Relaxed structures from a DFT study of the aqueous equilibrium [Co(H2O)6]²⁺ + C6H5O3⁻ ⇌ [Co(C6H5O3)(H2O)4]⁺ + 2 H2O; ligand, in any protonation state: maltolate

They can include metastable forms and fragments. Learned potentials proposed many of the starting structures.

A dissolved species (6 C, 1 Co, 13 H and 7 O atoms, charge +1, quartet), relaxed in B3LYP-D4 in a continuum of water:
27
pbc="F F F"
Co 0.208 -0.966 -1.291
C -1.569 0.495 3.158
C -0.614 1.125 2.209
O -0.109 2.308 2.657
C 0.76 3.023 1.945
C 1.201 2.616 0.722
C 0.723 1.385 0.184
O 1.081 0.921 -0.95
C -0.23 0.619 0.98
O -0.678 -0.511 0.478
H -2.423 1.166 3.355
H -1.948 -0.447 2.744
H -1.08 0.289 4.125
H 1.061 3.942 2.45
H 1.914 3.226 0.166
O 1.135 -1.374 -3.178
O 2.007 -1.801 -0.431
O -1.431 -0.103 -2.408
O -0.679 -2.915 -1.411
H 1.961 -0.892 -3.345
H 0.58 -1.213 -3.958
H 2.228 -1.432 0.44
H 1.996 -2.763 -0.306
H -1.988 -0.735 -2.89
H -2.042 0.403 -1.848
H -1.65 -2.926 -1.415
H -0.413 -3.441 -2.182

A dissolved species (6 C, 1 Co, 15 H and 8 O atoms, charge +1, quartet), relaxed in B3LYP-D4 in a continuum of water:
30
pbc="F F F"
Co -0.784 -1.412 -0.726
C 2.67 1.842 -0.693
C 1.655 1.961 0.39
O 1.856 3.001 1.231
C 1.029 3.241 2.249
C -0.05 2.449 2.489
C -0.336 1.324 1.651
O -1.345 0.572 1.871
C 0.583 1.087 0.54
O 0.446 0.101 -0.316
H 3.172 0.861 -0.648
H 2.191 1.911 -1.684
H 3.423 2.635 -0.603
H 1.322 4.114 2.834
H -0.708 2.671 3.331
O -2.53 -0.191 -0.416
O 0.883 -2.764 -0.979
O -0.614 -0.996 -2.846
O -2.097 -2.976 -1.354
O -0.997 -2.017 1.338
H -3.356 -0.684 -0.29
H -2.302 0.2 0.465
H 1.705 -2.406 -0.606
H 1.092 -2.959 -1.907
H 0.07 -0.33 -3.022
H -1.423 -0.634 -3.243
H -2.594 -3.407 -0.64
H -1.692 -3.698 -1.861
H -1.09 -1.111 1.736
H -0.18 -2.386 1.708

A dissolved species (6 C, 1 Co, 11 H and 6 O atoms, charge +1, quartet), relaxed in B3LYP-D4 in a continuum of water:
24
pbc="F F F"
Co -1.3 0.425 1.056
C 0.964 -1.042 -3.099
C 1.48 -0.613 -1.773
O 2.834 -0.623 -1.687
C 3.481 -0.27 -0.576
C 2.823 0.124 0.549
C 1.4 0.159 0.539
O 0.689 0.512 1.545
C 0.718 -0.227 -0.685
O -0.604 -0.191 -0.691
H 1.298 -2.068 -3.329
H -0.132 -1.014 -3.107
H 1.347 -0.381 -3.894
H 4.564 -0.335 -0.684
H 3.381 0.406 1.443
O -3.306 0.295 0.216
O -1.819 2.381 1.464
O -1.97 -0.871 2.514
H -3.371 -0.371 -0.488
H -4.017 0.073 0.839
H -1.35 2.836 2.182
H -2.758 2.61 1.558
H -1.448 -0.96 3.328
H -2.903 -0.856 2.782

A dissolved species (6 C, 1 Co, 13 H and 7 O atoms, charge +1, quartet), relaxed in B3LYP-D4 in a continuum of water:
27
pbc="F F F"
Co 1.413 0.16 0.608
C -2.565 1.574 -2.044
C -2.222 0.301 -1.356
O -3.213 -0.628 -1.415
C -3.089 -1.834 -0.862
C -1.961 -2.212 -0.198
C -0.878 -1.292 -0.087
O 0.216 -1.556 0.518
C -1.033 0.02 -0.706
O -0.027 0.864 -0.621
H -3.472 2.021 -1.604
H -2.767 1.396 -3.113
H -1.738 2.288 -1.953
H -3.975 -2.453 -1.003
H -1.893 -3.206 0.244
O 2.856 -0.752 1.893
O 2.714 -0.375 -1.039
O 2.469 2.034 0.63
O 0.313 0.731 2.399
H 3.235 2.076 1.226
H 2.539 -1.52 2.395
H 3.305 0.344 -1.317
H 0.752 1.397 2.954
H 0.116 -0.007 2.998
H 3.682 -1.04 1.472
H 3.296 -1.135 -0.879
H 1.926 2.806 0.86

A dissolved species with 12 outer waters (6 C, 1 Co, 37 H and 19 O atoms, charge +1, quartet), relaxed in B3LYP-D4 in a continuum of water:
63
pbc="F F F"
Co -0.123 0.576 0.59
C -3.633 2.734 -2.238
C -3.524 1.328 -1.766
O -4.505 0.5 -2.197
C -4.539 -0.79 -1.866
C -3.584 -1.358 -1.076
C -2.518 -0.552 -0.59
O -1.562 -0.997 0.145
C -2.513 0.849 -0.95
O -1.535 1.6 -0.498
H -3.656 3.428 -1.382
H -4.543 2.87 -2.836
H -2.757 3.005 -2.849
H -5.397 -1.31 -2.294
H -3.639 -2.418 -0.827
O 1.383 -0.523 1.627
O 0.954 0.049 -1.209
O 1.063 2.339 0.774
O -1.081 0.807 2.511
H 1.363 2.682 1.653
H 1.155 -1.484 1.79
H 0.703 0.535 -2.042
H -0.391 0.937 3.195
H -1.472 -0.071 2.74
H 2.226 -0.5 1.113
H 1.916 0.161 -1.063
H 0.613 3.088 0.323
O 3.481 -0.319 -0.101
H 4.314 0.133 0.097
H 3.712 -1.251 -0.336
O 0.084 3.958 -3.379
H -0.136 4.09 -2.422
H 0.954 4.368 -3.499
O -0.736 -3.564 -0.117
H -1.167 -2.675 -0.053
H -1.452 -4.208 -0.228
O -0.57 4.01 -0.744
H -1.119 4.709 -0.359
H -1.114 3.171 -0.709
O -1.913 -1.817 2.78
H -1.953 -1.72 1.805
H -1.064 -2.272 2.922
O 0.754 -3.063 2.15
H 0.244 -3.386 1.373
H 1.629 -3.519 2.091
O 1.21 -2.673 -1.863
H 1.062 -1.718 -1.677
H 0.523 -3.125 -1.323
O 1.279 0.742 4.033
H 1.471 0.205 4.816
H 1.486 0.183 3.244
O 3.226 -4.211 1.748
H 3.906 -3.879 2.354
H 3.432 -3.792 0.877
O 3.604 -2.977 -0.686
H 2.727 -2.944 -1.165
H 4.237 -3.361 -1.311
O 0.136 1.228 -3.462
H 0.158 2.219 -3.471
H 0.648 0.954 -4.237
O 1.901 3.242 3.206
H 1.787 2.372 3.661
H 2.856 3.408 3.209
